Relaxed structures from a DFT study of an adlayer of atomic Si on Mo(321)

They can include metastable forms and reference structures, such as a clean host or a free molecule. Learned potentials proposed many of the starting structures, and made any amorphous part.

A slab (Mo66Si12), relaxed in rev-vdW-DF2 with the first 30 atoms held:
78
Lattice="9.9571 0 0 -1.9914 11.1768 0 0 0 25" pbc="T T F"
Mo 0 0 6
Mo 7.966 1.863 6
Mo 5.974 3.726 6
Mo 3.983 5.588 6
Mo 1.991 7.451 6
Mo 0 9.314 6
Mo 2.987 0.532 6.841
Mo 0.996 2.395 6.841
Mo 8.961 4.258 6.841
Mo 6.97 6.121 6.841
Mo 4.978 7.983 6.841
Mo 2.987 9.846 6.841
Mo 5.974 1.065 7.683
Mo 3.983 2.927 7.683
Mo 1.991 4.79 7.683
Mo 0 6.653 7.683
Mo 7.966 8.516 7.683
Mo 5.974 10.379 7.683
Mo 8.961 1.597 8.525
Mo 6.97 3.46 8.525
Mo 4.978 5.322 8.525
Mo 2.987 7.185 8.525
Mo 0.996 9.048 8.525
Mo -0.996 10.911 8.525
Mo 3.983 0.266 9.366
Mo 1.991 2.129 9.366
Mo 0 3.992 9.366
Mo 7.966 5.854 9.366
Mo 5.974 7.717 9.366
Mo 3.983 9.58 9.366
Mo 6.971 0.788 10.191
Mo 4.981 2.658 10.186
Mo 2.989 4.514 10.191
Mo 0.998 6.384 10.186
Mo -0.995 8.239 10.191
Mo 6.972 10.11 10.187
Mo 0.031 1.331 11.043
Mo 6.005 5.057 11.043
Mo 2.022 8.782 11.043
Mo 8.004 3.189 11.05
Mo 4.021 6.915 11.05
Mo 0.038 10.64 11.051
Mo 3.02 1.83 11.915
Mo 1.02 3.7 11.925
Mo -0.963 5.556 11.916
Mo 6.994 7.426 11.926
Mo 5.011 9.281 11.916
Mo 3.011 11.151 11.925
Mo 5.992 2.404 12.65
Mo 2.01 6.129 12.649
Mo 7.969 0.538 12.694
Mo 3.986 4.263 12.694
Mo 0.004 7.989 12.695
Mo 7.983 9.854 12.651
Mo 1.011 1.053 13.547
Mo 6.986 4.778 13.547
Mo 3.003 8.504 13.548
Mo 8.967 2.921 13.614
Mo 4.984 6.646 13.613
Mo 1 10.372 13.614
Mo 4.111 1.646 14.409
Mo 2.027 3.402 14.404
Mo 0.129 5.373 14.41
Mo 8.001 7.126 14.404
Mo 6.102 9.098 14.411
Mo 4.018 10.854 14.403
Si 6.825 2.092 14.997
Si 2.844 5.816 14.994
Si -1.139 9.541 14.995
Si 8.781 0.362 15.111
Si 4.803 4.086 15.111
Si 0.821 7.813 15.111
Si 2.227 0.934 15.866
Si 0.186 2.21 15.94
Si 8.201 4.66 15.865
Si 6.16 5.939 15.939
Si 4.219 8.385 15.867
Si 2.181 9.665 15.94

A slab (Mo66Si12), relaxed in rev-vdW-DF2 with the first 30 atoms held:
78
Lattice="9.9571 0 0 -1.9914 11.1768 0 0 0 25" pbc="T T F"
Mo 0 0 6
Mo 7.966 1.863 6
Mo 5.974 3.726 6
Mo 3.983 5.588 6
Mo 1.991 7.451 6
Mo 0 9.314 6
Mo 2.987 0.532 6.841
Mo 0.996 2.395 6.841
Mo 8.961 4.258 6.841
Mo 6.97 6.121 6.841
Mo 4.978 7.983 6.841
Mo 2.987 9.846 6.841
Mo 5.974 1.065 7.683
Mo 3.983 2.927 7.683
Mo 1.991 4.79 7.683
Mo 0 6.653 7.683
Mo 7.966 8.516 7.683
Mo 5.974 10.379 7.683
Mo 8.961 1.597 8.525
Mo 6.97 3.46 8.525
Mo 4.978 5.322 8.525
Mo 2.987 7.185 8.525
Mo 0.996 9.048 8.525
Mo -0.996 10.911 8.525
Mo 3.983 0.266 9.366
Mo 1.991 2.129 9.366
Mo 0 3.992 9.366
Mo 7.966 5.854 9.366
Mo 5.974 7.717 9.366
Mo 3.983 9.58 9.366
Mo 6.97 0.795 10.185
Mo 4.981 2.658 10.19
Mo 2.991 4.52 10.19
Mo 0.994 6.378 10.196
Mo -0.996 8.237 10.187
Mo 6.972 10.103 10.184
Mo 0.033 1.329 11.027
Mo 7.986 3.207 11.041
Mo 2.036 8.77 11.04
Mo 0.041 10.63 11.03
Mo 6.003 5.064 11.073
Mo 4.025 6.913 11.053
Mo 3.019 1.827 11.908
Mo 1.02 3.696 11.909
Mo -0.973 5.568 11.94
Mo 7 7.424 11.944
Mo 5.011 9.287 11.916
Mo 3.028 11.146 11.92
Mo 8.01 9.859 12.649
Mo 7.982 0.553 12.656
Mo 5.98 2.408 12.685
Mo 3.972 4.26 12.658
Mo 1.992 6.115 12.681
Mo 0.024 7.977 12.686
Mo 1.011 1.054 13.532
Mo 8.972 2.924 13.529
Mo 1.031 10.366 13.546
Mo 6.964 4.785 13.636
Mo 4.975 6.647 13.648
Mo 3.021 8.502 13.573
Mo 4.036 1.549 14.417
Mo 2.034 3.392 14.404
Mo 0.046 5.294 14.414
Mo 8.073 7.25 14.449
Mo 6.128 9.133 14.372
Mo 4.098 10.943 14.433
Si 4.794 3.974 15
Si 2.827 5.804 15.025
Si 8.794 0.418 15.074
Si 6.768 2.253 15.107
Si 0.872 7.786 15.078
Si -1.14 9.745 15.069
Si 2.158 0.54 15.906
Si 0.144 2.419 15.893
Si 8.207 4.103 15.905
Si 4.213 8.479 15.883
Si 2.156 9.954 15.915
Si 6.099 6.92 15.98

A slab (Mo66Si15), relaxed in rev-vdW-DF2 with the first 30 atoms held:
81
Lattice="9.9571 0 0 -1.9914 11.1768 0 0 0 25" pbc="T T F"
Mo 0 0 6
Mo 7.966 1.863 6
Mo 5.974 3.726 6
Mo 3.983 5.588 6
Mo 1.991 7.451 6
Mo 0 9.314 6
Mo 2.987 0.532 6.841
Mo 0.996 2.395 6.841
Mo 8.961 4.258 6.841
Mo 6.97 6.121 6.841
Mo 4.978 7.983 6.841
Mo 2.987 9.846 6.841
Mo 5.974 1.065 7.683
Mo 3.983 2.927 7.683
Mo 1.991 4.79 7.683
Mo 0 6.653 7.683
Mo 7.966 8.516 7.683
Mo 5.974 10.379 7.683
Mo 8.961 1.597 8.525
Mo 6.97 3.46 8.525
Mo 4.978 5.322 8.525
Mo 2.987 7.185 8.525
Mo 0.996 9.048 8.525
Mo -0.996 10.911 8.525
Mo 3.983 0.266 9.366
Mo 1.991 2.129 9.366
Mo 0 3.992 9.366
Mo 7.966 5.854 9.366
Mo 5.974 7.717 9.366
Mo 3.983 9.58 9.366
Mo 6.986 0.783 10.234
Mo 4.983 2.653 10.179
Mo 2.99 4.52 10.17
Mo 0.989 6.39 10.177
Mo -0.997 8.247 10.181
Mo 6.972 10.117 10.208
Mo 6.02 5.037 11.033
Mo 4.027 6.922 11.021
Mo 2.014 8.787 11.046
Mo 0.03 1.322 11.078
Mo 8.02 3.168 11.051
Mo 0.037 10.634 11.069
Mo 3.021 1.847 11.894
Mo 1.035 3.7 11.911
Mo -0.969 5.559 11.914
Mo 6.992 7.422 11.894
Mo 4.988 9.295 11.925
Mo 3 11.152 11.912
Mo 6.011 2.372 12.647
Mo 4.005 4.279 12.627
Mo 2.023 6.126 12.61
Mo -0.008 7.99 12.695
Mo 7.943 9.832 12.655
Mo 7.988 0.488 12.835
Mo 6.972 4.751 13.545
Mo 5.006 6.63 13.538
Mo 3.002 8.477 13.541
Mo 1.06 1.002 13.569
Mo 8.994 2.952 13.651
Mo 1.003 10.334 13.662
Mo 4.041 1.738 14.319
Mo 2.068 3.538 14.405
Mo 0.149 5.448 14.39
Mo 7.957 7.112 14.425
Mo 3.928 10.856 14.43
Mo 6.01 8.951 14.467
Si 6.895 2.124 14.955
Si 2.831 5.962 15.006
Si -1.238 9.555 14.977
Si 4.743 4.155 15.07
Si 0.504 7.852 15.216
Si 9.382 1.189 15.511
Si 2.022 1.38 15.939
Si 8.165 4.793 15.866
Si 6.085 5.984 15.991
Si 4.223 7.833 15.961
Si 2.238 9.145 16.031
Si 0.149 3.399 16.148
Si 5.877 10.689 16.24
Si 4.1 0.252 16.4
Si 6.252 1.062 16.984

A slab (Mo66Si15), relaxed in rev-vdW-DF2 with the first 30 atoms held:
81
Lattice="9.9571 0 0 -1.9914 11.1768 0 0 0 25" pbc="T T F"
Mo 0 0 6
Mo 7.966 1.863 6
Mo 5.974 3.726 6
Mo 3.983 5.588 6
Mo 1.991 7.451 6
Mo 0 9.314 6
Mo 2.987 0.532 6.841
Mo 0.996 2.395 6.841
Mo 8.961 4.258 6.841
Mo 6.97 6.121 6.841
Mo 4.978 7.983 6.841
Mo 2.987 9.846 6.841
Mo 5.974 1.065 7.683
Mo 3.983 2.927 7.683
Mo 1.991 4.79 7.683
Mo 0 6.653 7.683
Mo 7.966 8.516 7.683
Mo 5.974 10.379 7.683
Mo 8.961 1.597 8.525
Mo 6.97 3.46 8.525
Mo 4.978 5.322 8.525
Mo 2.987 7.185 8.525
Mo 0.996 9.048 8.525
Mo -0.996 10.911 8.525
Mo 3.983 0.266 9.366
Mo 1.991 2.129 9.366
Mo 0 3.992 9.366
Mo 7.966 5.854 9.366
Mo 5.974 7.717 9.366
Mo 3.983 9.58 9.366
Mo 6.973 0.799 10.185
Mo 4.981 2.654 10.191
Mo 2.99 4.524 10.186
Mo 0.998 6.379 10.191
Mo -0.992 8.25 10.185
Mo 6.972 10.105 10.191
Mo 0.045 1.313 11.05
Mo 7.989 3.189 11.049
Mo 6.019 5.038 11.05
Mo 4.007 6.915 11.048
Mo 2.037 8.764 11.049
Mo 0.024 10.64 11.048
Mo 2.997 1.854 11.923
Mo 1.011 3.701 11.909
Mo -0.986 5.58 11.922
Mo 6.986 7.426 11.909
Mo 4.989 9.306 11.922
Mo 3.002 11.153 11.909
Mo 7.983 0.529 12.646
Mo 4.002 4.255 12.647
Mo 0.018 7.981 12.646
Mo 5.968 2.39 12.718
Mo 1.985 6.116 12.716
Mo 7.958 9.841 12.715
Mo 8.99 2.911 13.481
Mo 5.007 6.637 13.481
Mo 1.024 10.362 13.482
Mo 1.009 1.011 13.644
Mo 6.985 4.737 13.648
Mo 3 8.464 13.642
Mo 2.068 3.574 14.394
Mo 8.042 7.3 14.391
Mo 4.058 11.025 14.393
Mo 3.902 1.574 14.466
Mo -0.077 5.299 14.465
Mo 5.894 9.023 14.464
Si 8.756 0.287 15.011
Si 4.77 4.017 15.014
Si 0.79 7.742 15.01
Si 6.426 2.19 15.277
Si 2.454 5.916 15.268
Si -1.53 9.643 15.266
Si 0.184 2.466 15.784
Si 6.157 6.195 15.786
Si 2.176 9.915 15.787
Si 8.13 3.651 15.97
Si 4.15 7.385 15.971
Si 0.168 11.106 15.971
Si 2.402 2.192 16.672
Si 8.377 5.915 16.665
Si 4.396 9.648 16.672

A slab (Mo66Si18), relaxed in rev-vdW-DF2 with the first 30 atoms held:
84
Lattice="9.9571 0 0 -1.9914 11.1768 0 0 0 25" pbc="T T F"
Mo 0 0 6
Mo 7.966 1.863 6
Mo 5.974 3.726 6
Mo 3.983 5.588 6
Mo 1.991 7.451 6
Mo 0 9.314 6
Mo 2.987 0.532 6.841
Mo 0.996 2.395 6.841
Mo 8.961 4.258 6.841
Mo 6.97 6.121 6.841
Mo 4.978 7.983 6.841
Mo 2.987 9.846 6.841
Mo 5.974 1.065 7.683
Mo 3.983 2.927 7.683
Mo 1.991 4.79 7.683
Mo 0 6.653 7.683
Mo 7.966 8.516 7.683
Mo 5.974 10.379 7.683
Mo 8.961 1.597 8.525
Mo 6.97 3.46 8.525
Mo 4.978 5.322 8.525
Mo 2.987 7.185 8.525
Mo 0.996 9.048 8.525
Mo -0.996 10.911 8.525
Mo 3.983 0.266 9.366
Mo 1.991 2.129 9.366
Mo 0 3.992 9.366
Mo 7.966 5.854 9.366
Mo 5.974 7.717 9.366
Mo 3.983 9.58 9.366
Mo 6.971 0.798 10.203
Mo 4.981 2.666 10.195
Mo 2.988 4.53 10.181
Mo 0.996 6.387 10.19
Mo -0.998 8.252 10.204
Mo 6.968 10.117 10.198
Mo 4.023 6.905 11.04
Mo 2.031 8.776 11.032
Mo 0.023 10.641 11.04
Mo 0.026 1.308 11.071
Mo 7.992 3.174 11.065
Mo 6.025 5.043 11.052
Mo 3.008 1.849 11.877
Mo 1.023 3.703 11.867
Mo -0.963 5.55 11.891
Mo 6.988 7.445 11.934
Mo 5.005 9.287 11.906
Mo 2.995 11.172 11.879
Mo 4.007 4.251 12.642
Mo 7.942 0.501 12.733
Mo 5.971 2.374 12.725
Mo 2.025 6.142 12.673
Mo 0.039 7.974 12.675
Mo 7.941 9.825 12.722
Mo 1.033 10.35 13.494
Mo 1.075 1.041 13.605
Mo 9.023 2.897 13.573
Mo 6.977 4.779 13.639
Mo 5.043 6.637 13.582
Mo 3.06 8.504 13.569
Mo 2.049 3.521 14.316
Mo 0.073 5.305 14.372
Mo 8.099 7.178 14.384
Mo 3.93 10.934 14.382
Mo 3.964 1.554 14.486
Mo 5.94 9.057 14.635
Si 4.885 3.983 14.943
Si 9.031 0.296 14.964
Si 0.943 7.587 15.039
Si -1.095 9.55 14.985
Si 7.066 2.381 15.052
Si 2.825 5.78 15.085
Si 0.061 3.048 15.925
Si 2.196 9.485 15.883
Si 8.16 4.72 16.012
Si 6.254 6.364 15.996
Si 4.169 7.531 15.97
Si 0.413 11.028 15.998
Si 2.183 2.105 16.484
Si 5.768 1.175 16.566
Si 7.647 8.233 16.725
Si 4.413 9.945 16.754
Si 4.315 2.994 17.023
Si 6.752 10.383 17.062

A slab (Mo66Si18), relaxed in rev-vdW-DF2 with the first 30 atoms held:
84
Lattice="9.9571 0 0 -1.9914 11.1768 0 0 0 25" pbc="T T F"
Mo 0 0 6
Mo 7.966 1.863 6
Mo 5.974 3.726 6
Mo 3.983 5.588 6
Mo 1.991 7.451 6
Mo 0 9.314 6
Mo 2.987 0.532 6.841
Mo 0.996 2.395 6.841
Mo 8.961 4.258 6.841
Mo 6.97 6.121 6.841
Mo 4.978 7.983 6.841
Mo 2.987 9.846 6.841
Mo 5.974 1.065 7.683
Mo 3.983 2.927 7.683
Mo 1.991 4.79 7.683
Mo 0 6.653 7.683
Mo 7.966 8.516 7.683
Mo 5.974 10.379 7.683
Mo 8.961 1.597 8.525
Mo 6.97 3.46 8.525
Mo 4.978 5.322 8.525
Mo 2.987 7.185 8.525
Mo 0.996 9.048 8.525
Mo -0.996 10.911 8.525
Mo 3.983 0.266 9.366
Mo 1.991 2.129 9.366
Mo 0 3.992 9.366
Mo 7.966 5.854 9.366
Mo 5.974 7.717 9.366
Mo 3.983 9.58 9.366
Mo 6.976 0.799 10.188
Mo 4.978 2.659 10.173
Mo 2.982 4.522 10.191
Mo 1.001 6.392 10.226
Mo -0.992 8.247 10.21
Mo 6.974 10.12 10.207
Mo 8.001 3.18 11.037
Mo 6.025 5.044 11.035
Mo 4.001 6.917 11.033
Mo 2.021 8.769 11.047
Mo 0.047 1.315 11.071
Mo 0.022 10.636 11.058
Mo 3.004 1.825 11.912
Mo 1.006 3.716 11.893
Mo -0.965 5.563 11.92
Mo 6.998 7.436 11.868
Mo 4.999 9.302 11.874
Mo 3.023 11.163 11.874
Mo 3.992 4.248 12.634
Mo 7.988 0.528 12.695
Mo 5.974 2.4 12.656
Mo 0.01 7.97 12.732
Mo 7.947 9.817 12.743
Mo 2 6.086 12.771
Mo 4.995 6.611 13.443
Mo 8.991 2.924 13.532
Mo 1.071 10.354 13.516
Mo 7.016 4.77 13.593
Mo 3.049 8.485 13.597
Mo 1.018 1.026 13.734
Mo 4.017 10.974 14.339
Mo 4.039 1.618 14.428
Mo 2.073 3.47 14.351
Mo 7.987 7.242 14.364
Mo 5.957 8.949 14.448
Mo -0.003 5.275 14.568
Si 4.964 4.037 14.933
Si 8.899 0.165 15
Si 6.854 2.071 15.009
Si 1.079 7.638 14.971
Si -0.801 9.789 15.059
Si 3.719 7.046 15.676
Si 6.028 6.252 15.766
Si 0.27 2.609 15.861
Si 1.925 10.561 15.915
Si 8.183 3.669 16.069
Si 2.202 5.234 16.165
Si 2.289 1.305 16.32
Si 3.97 9.302 16.336
Si 8.291 6.018 16.642
Si 7.766 8.637 16.556
Si 3.579 3.298 16.745
Si 6.069 10.301 16.961
Si 0.591 6.649 17.097

A slab (Mo66Si18), relaxed in rev-vdW-DF2 with the first 30 atoms held:
84
Lattice="9.9571 0 0 -1.9914 11.1768 0 0 0 25" pbc="T T F"
Mo 0 0 6
Mo 7.966 1.863 6
Mo 5.974 3.726 6
Mo 3.983 5.588 6
Mo 1.991 7.451 6
Mo 0 9.314 6
Mo 2.987 0.532 6.841
Mo 0.996 2.395 6.841
Mo 8.961 4.258 6.841
Mo 6.97 6.121 6.841
Mo 4.978 7.983 6.841
Mo 2.987 9.846 6.841
Mo 5.974 1.065 7.683
Mo 3.983 2.927 7.683
Mo 1.991 4.79 7.683
Mo 0 6.653 7.683
Mo 7.966 8.516 7.683
Mo 5.974 10.379 7.683
Mo 8.961 1.597 8.525
Mo 6.97 3.46 8.525
Mo 4.978 5.322 8.525
Mo 2.987 7.185 8.525
Mo 0.996 9.048 8.525
Mo -0.996 10.911 8.525
Mo 3.983 0.266 9.366
Mo 1.991 2.129 9.366
Mo 0 3.992 9.366
Mo 7.966 5.854 9.366
Mo 5.974 7.717 9.366
Mo 3.983 9.58 9.366
Mo 6.965 0.8 10.181
Mo 4.976 2.665 10.184
Mo 2.994 4.526 10.198
Mo 1 6.393 10.205
Mo -0.994 8.245 10.195
Mo 6.969 10.11 10.178
Mo 0.049 1.318 11.029
Mo 8.001 3.181 11.044
Mo 0.032 10.629 11.047
Mo 6.02 5.042 11.065
Mo 4.006 6.912 11.063
Mo 2.025 8.768 11.056
Mo 3.018 1.843 11.921
Mo 1.007 3.707 11.884
Mo -0.971 5.559 11.895
Mo 7.006 7.433 11.873
Mo 4.983 9.289 11.89
Mo 3.003 11.162 11.914
Mo 7.992 0.518 12.619
Mo 5.963 2.389 12.688
Mo 3.994 4.252 12.699
Mo 1.999 6.105 12.719
Mo 0.027 7.96 12.703
Mo 7.957 9.833 12.685
Mo 8.998 2.884 13.522
Mo 5.083 6.608 13.548
Mo 1.046 10.369 13.548
Mo 1.04 1.035 13.619
Mo 7.05 4.742 13.61
Mo 3.01 8.531 13.705
Mo 2.023 3.546 14.344
Mo 7.985 7.225 14.33
Mo 5.966 8.988 14.388
Mo 4.13 11.034 14.392
Mo 3.922 1.607 14.521
Mo -0.03 5.242 14.513
Si 8.911 0.241 14.906
Si 4.972 3.941 14.993
Si 3.17 6.154 15.039
Si 0.974 7.65 14.991
Si -1.008 9.533 14.994
Si 6.736 2.212 15.089
Si 0.502 2.22 15.898
Si 2.252 10.373 15.87
Si 5.905 6.757 16.043
Si 2.131 0.2 16.055
Si 8.435 3.41 16.109
Si 4.056 8.818 16.217
Si 8.092 5.695 16.41
Si 1.901 4.965 16.553
Si 2.824 2.715 16.722
Si 7.371 8.684 16.694
Si 5.706 10.566 16.739
Si 0.251 6.632 17.009

A slab (Mo66Si18), relaxed in rev-vdW-DF2 with the first 30 atoms held:
84
Lattice="9.9571 0 0 -1.9914 11.1768 0 0 0 25" pbc="T T F"
Mo 0 0 6
Mo 7.966 1.863 6
Mo 5.974 3.726 6
Mo 3.983 5.588 6
Mo 1.991 7.451 6
Mo 0 9.314 6
Mo 2.987 0.532 6.841
Mo 0.996 2.395 6.841
Mo 8.961 4.258 6.841
Mo 6.97 6.121 6.841
Mo 4.978 7.983 6.841
Mo 2.987 9.846 6.841
Mo 5.974 1.065 7.683
Mo 3.983 2.927 7.683
Mo 1.991 4.79 7.683
Mo 0 6.653 7.683
Mo 7.966 8.516 7.683
Mo 5.974 10.379 7.683
Mo 8.961 1.597 8.525
Mo 6.97 3.46 8.525
Mo 4.978 5.322 8.525
Mo 2.987 7.185 8.525
Mo 0.996 9.048 8.525
Mo -0.996 10.911 8.525
Mo 3.983 0.266 9.366
Mo 1.991 2.129 9.366
Mo 0 3.992 9.366
Mo 7.966 5.854 9.366
Mo 5.974 7.717 9.366
Mo 3.983 9.58 9.366
Mo 6.965 0.794 10.195
Mo 4.978 2.667 10.185
Mo 2.998 4.525 10.202
Mo 1 6.387 10.199
Mo -0.997 8.247 10.191
Mo 6.967 10.114 10.191
Mo 0.044 1.317 11.031
Mo 8.003 3.173 11.045
Mo 2.027 8.775 11.039
Mo 0.027 10.635 11.042
Mo 6.021 5.039 11.065
Mo 4.008 6.921 11.063
Mo 3.021 1.842 11.919
Mo 1.011 3.707 11.881
Mo -0.965 5.551 11.888
Mo 7.007 7.444 11.87
Mo 4.99 9.291 11.927
Mo 2.996 11.156 11.903
Mo 7.991 0.509 12.668
Mo 5.959 2.378 12.685
Mo 4.006 4.258 12.703
Mo 2 6.111 12.719
Mo 0.031 7.969 12.665
Mo 7.953 9.829 12.688
Mo 8.997 2.881 13.523
Mo 5.091 6.631 13.527
Mo 1.031 10.354 13.547
Mo 1.067 1.048 13.598
Mo 7.051 4.736 13.593
Mo 2.997 8.511 13.689
Mo 2.044 3.547 14.348
Mo 8.032 7.193 14.292
Mo 4.07 11.022 14.392
Mo 3.917 1.623 14.539
Mo -0.008 5.219 14.506
Mo 5.988 8.999 14.538
Si 9.042 0.186 14.924
Si 5 3.93 14.989
Si 3.195 6.106 15.012
Si 0.905 7.64 14.968
Si -1.065 9.428 15.033
Si 6.737 2.175 15.076
Si 0.462 2.287 15.87
Si 6.045 6.624 15.896
Si 2.177 10.496 15.919
Si 1.986 0.127 16.025
Si 8.385 3.432 16.11
Si 3.81 8.815 16.064
Si 8.192 5.733 16.437
Si 1.952 4.941 16.569
Si 5.546 10.83 16.621
Si 2.747 2.643 16.744
Si 0.354 6.636 17.035
Si 5.734 8.523 17.356

A slab (Mo66Si24), relaxed in rev-vdW-DF2 with the first 30 atoms held:
90
Lattice="9.9571 0 0 -1.9914 11.1768 0 0 0 25" pbc="T T F"
Mo 0 0 6
Mo 7.966 1.863 6
Mo 5.974 3.726 6
Mo 3.983 5.588 6
Mo 1.991 7.451 6
Mo 0 9.314 6
Mo 2.987 0.532 6.841
Mo 0.996 2.395 6.841
Mo 8.961 4.258 6.841
Mo 6.97 6.121 6.841
Mo 4.978 7.983 6.841
Mo 2.987 9.846 6.841
Mo 5.974 1.065 7.683
Mo 3.983 2.927 7.683
Mo 1.991 4.79 7.683
Mo 0 6.653 7.683
Mo 7.966 8.516 7.683
Mo 5.974 10.379 7.683
Mo 8.961 1.597 8.525
Mo 6.97 3.46 8.525
Mo 4.978 5.322 8.525
Mo 2.987 7.185 8.525
Mo 0.996 9.048 8.525
Mo -0.996 10.911 8.525
Mo 3.983 0.266 9.366
Mo 1.991 2.129 9.366
Mo 0 3.992 9.366
Mo 7.966 5.854 9.366
Mo 5.974 7.717 9.366
Mo 3.983 9.58 9.366
Mo 6.971 0.801 10.193
Mo 4.979 2.663 10.193
Mo 2.988 4.526 10.193
Mo 0.996 6.389 10.193
Mo -0.995 8.252 10.194
Mo 6.97 10.114 10.193
Mo 0.03 1.326 11.052
Mo 7.996 3.189 11.052
Mo 6.005 5.052 11.052
Mo 4.013 6.915 11.052
Mo 2.022 8.778 11.052
Mo 0.03 10.64 11.052
Mo 3.009 1.836 11.881
Mo 1.018 3.698 11.881
Mo -0.974 5.561 11.881
Mo 6.992 7.424 11.882
Mo 5.001 9.286 11.881
Mo 3.009 11.149 11.881
Mo 7.993 0.507 12.694
Mo 6.002 2.369 12.694
Mo 4.01 4.232 12.695
Mo 2.019 6.095 12.694
Mo 0.028 7.958 12.694
Mo 7.993 9.821 12.696
Mo 1.044 1.028 13.612
Mo 9.009 2.891 13.61
Mo 7.018 4.754 13.613
Mo 5.028 6.616 13.612
Mo 3.034 8.48 13.612
Mo 1.043 10.343 13.612
Mo 4.047 1.593 14.374
Mo 2.054 3.455 14.376
Mo 0.062 5.319 14.374
Mo 8.03 7.184 14.375
Mo 6.035 9.044 14.376
Mo 4.045 10.906 14.374
Si 8.947 0.211 15.005
Si 6.956 2.072 15.003
Si 4.963 3.937 15.005
Si 2.972 5.799 15.003
Si 0.98 7.662 15.004
Si -1.011 9.526 15.006
Si 2.239 0.507 15.898
Si 0.247 2.367 15.893
Si 8.214 4.228 15.896
Si 6.224 6.093 15.898
Si 4.232 7.954 15.895
Si 2.237 9.819 15.896
Si 5.419 0.825 16.654
Si 3.427 2.68 16.659
Si 1.44 4.553 16.654
Si -0.553 6.409 16.657
Si 7.41 8.271 16.658
Si 5.421 10.14 16.656
Si 9.014 0.806 17.408
Si 7.019 2.665 17.404
Si 5.026 4.53 17.405
Si 3.04 6.393 17.406
Si 1.041 8.256 17.405
Si -0.947 10.117 17.408

A slab (Mo66Si24), relaxed in rev-vdW-DF2 with the first 30 atoms held:
90
Lattice="9.9571 0 0 -1.9914 11.1768 0 0 0 25" pbc="T T F"
Mo 0 0 6
Mo 7.966 1.863 6
Mo 5.974 3.726 6
Mo 3.983 5.588 6
Mo 1.991 7.451 6
Mo 0 9.314 6
Mo 2.987 0.532 6.841
Mo 0.996 2.395 6.841
Mo 8.961 4.258 6.841
Mo 6.97 6.121 6.841
Mo 4.978 7.983 6.841
Mo 2.987 9.846 6.841
Mo 5.974 1.065 7.683
Mo 3.983 2.927 7.683
Mo 1.991 4.79 7.683
Mo 0 6.653 7.683
Mo 7.966 8.516 7.683
Mo 5.974 10.379 7.683
Mo 8.961 1.597 8.525
Mo 6.97 3.46 8.525
Mo 4.978 5.322 8.525
Mo 2.987 7.185 8.525
Mo 0.996 9.048 8.525
Mo -0.996 10.911 8.525
Mo 3.983 0.266 9.366
Mo 1.991 2.129 9.366
Mo 0 3.992 9.366
Mo 7.966 5.854 9.366
Mo 5.974 7.717 9.366
Mo 3.983 9.58 9.366
Mo 6.966 0.795 10.209
Mo 4.972 2.661 10.194
Mo 2.984 4.535 10.196
Mo 0.993 6.391 10.21
Mo -0.997 8.25 10.195
Mo 6.962 10.117 10.207
Mo 0.021 1.303 11.04
Mo 7.992 3.169 11.009
Mo 4.004 6.912 11.027
Mo 0.028 10.631 11.034
Mo 6.014 5.042 11.057
Mo 2.018 8.764 11.053
Mo 2.974 1.852 11.88
Mo 1.029 3.729 11.896
Mo -0.967 5.586 11.873
Mo 6.997 7.446 11.884
Mo 5.001 9.306 11.929
Mo 3.01 11.156 11.906
Mo 5.975 2.366 12.7
Mo 3.953 4.225 12.698
Mo 0.026 7.972 12.727
Mo 7.959 9.787 12.689
Mo 7.939 0.477 12.759
Mo 1.99 6.089 12.767
Mo 9.028 2.933 13.413
Mo 1.021 1.004 13.544
Mo 7.043 4.748 13.511
Mo 5.043 6.58 13.51
Mo 3.118 8.51 13.561
Mo 1.08 10.343 13.555
Mo 3.877 1.672 14.347
Mo 7.976 7.134 14.438
Mo -0.063 5.366 14.486
Mo 1.795 3.406 14.627
Mo 5.925 8.943 14.611
Mo 3.837 11.062 14.69
Si 7.208 2.078 14.907
Si 5.113 3.841 14.885
Si 3.181 5.695 14.936
Si -0.857 9.582 14.908
Si 9.039 0.028 14.95
Si 1.253 7.773 14.993
Si 9.129 3.264 15.942
Si 5.878 6.521 15.851
Si 3.687 8.821 16.007
Si 1.199 10.988 16.017
Si 0.696 1.466 16.15
Si 5.383 1.785 16.543
Si 7.914 5.259 16.46
Si -0.286 7.1 16.597
Si 2.978 2.329 16.719
Si 7.849 8.761 16.67
Si 5.594 10.611 16.781
Si 0.824 4.855 16.946
Si 3.176 4.717 17.089
Si 5.688 4.274 17.183
Si 5.577 8.274 17.503
Si 3.19 10.719 17.475
Si 1.894 0.536 17.967
Si -0.729 5.753 18.533
